Relaxed point defects in Sc2MgN (P63/mmc)

Each is one defect in a periodic cell, named by the atoms that it adds and removes. Nearby atoms may have rearranged, and its site needn't be the most stable one. Unless it was free, the lattice is the bulk crystal's, which may come from another functional.

O in place of one N atom (Mg18N17OSc36, net moment 3.1 μB), relaxed in r2SCAN:
72
Lattice="-9.6517 0 0 4.8258 -8.3586 0 0 0 15.9126" pbc="T T T"
O -4.817 -8.354 0.001
N -1.611 -8.356 0
N 1.616 -8.356 0.001
N -6.426 -5.574 0.003
N -3.216 -5.577 0
N -8.04 -2.779 0.003
N -4.821 -2.784 0.008
N -1.603 -2.782 0.001
Sc -3.194 -7.417 1.219
Sc 0.004 -7.423 1.207
Sc 3.204 -7.42 1.216
Sc -4.82 -4.645 1.22
Sc -1.6 -4.645 1.207
Sc 1.609 -4.644 1.21
Sc -6.432 -1.853 1.22
Sc -3.208 -1.853 1.218
Sc 0.003 -1.874 1.216
Mg -4.822 -6.503 3.946
Mg -8.042 -0.925 3.946
Mg -1.601 -0.924 3.934
Mg -1.606 -6.5 3.97
Mg 1.613 -6.5 3.967
Mg -6.431 -3.713 3.977
Mg -3.214 -3.713 3.976
Mg 0.003 -3.712 3.967
Mg -4.823 -0.927 3.976
Sc -3.215 -7.428 6.746
Sc 0.002 -7.428 6.748
Sc 3.22 -7.428 6.746
Sc -4.823 -4.642 6.747
Sc -1.606 -4.642 6.748
Sc 1.611 -4.642 6.747
Sc -6.432 -1.855 6.747
Sc -3.215 -1.856 6.746
Sc 0.002 -1.855 6.746
N -4.823 -8.357 7.958
N -1.607 -8.357 7.958
N 1.611 -8.357 7.957
N -6.432 -5.571 7.957
N -3.215 -5.571 7.958
N 0.002 -5.57 7.956
N -8.041 -2.784 7.957
N -4.824 -2.784 7.958
N -1.606 -2.784 7.957
Sc -4.824 -6.5 9.169
Sc -1.606 -6.499 9.169
Sc 1.611 -6.499 9.169
Sc -6.432 -3.713 9.168
Sc -3.215 -3.713 9.168
Sc 0.002 -3.713 9.169
Sc -8.041 -0.927 9.169
Sc -4.824 -0.927 9.168
Sc -1.606 -0.927 9.169
Mg 0.003 -7.428 11.938
Mg -4.823 -4.643 11.947
Mg -1.605 -4.642 11.938
Mg 1.612 -4.642 11.94
Mg -6.432 -1.856 11.947
Mg -3.215 -7.429 11.967
Mg 3.225 -7.43 11.979
Mg -3.213 -1.855 11.95
Mg 0.004 -1.851 11.979
Sc -4.823 -6.479 14.695
Sc -1.607 -6.501 14.694
Sc 1.618 -6.501 14.696
Sc -6.425 -3.71 14.708
Sc -3.218 -3.711 14.705
Sc 0.005 -3.708 14.696
Sc -8.022 -0.938 14.695
Sc -4.822 -0.932 14.705
Sc -1.62 -0.936 14.698
N 0.005 -5.57 15.906
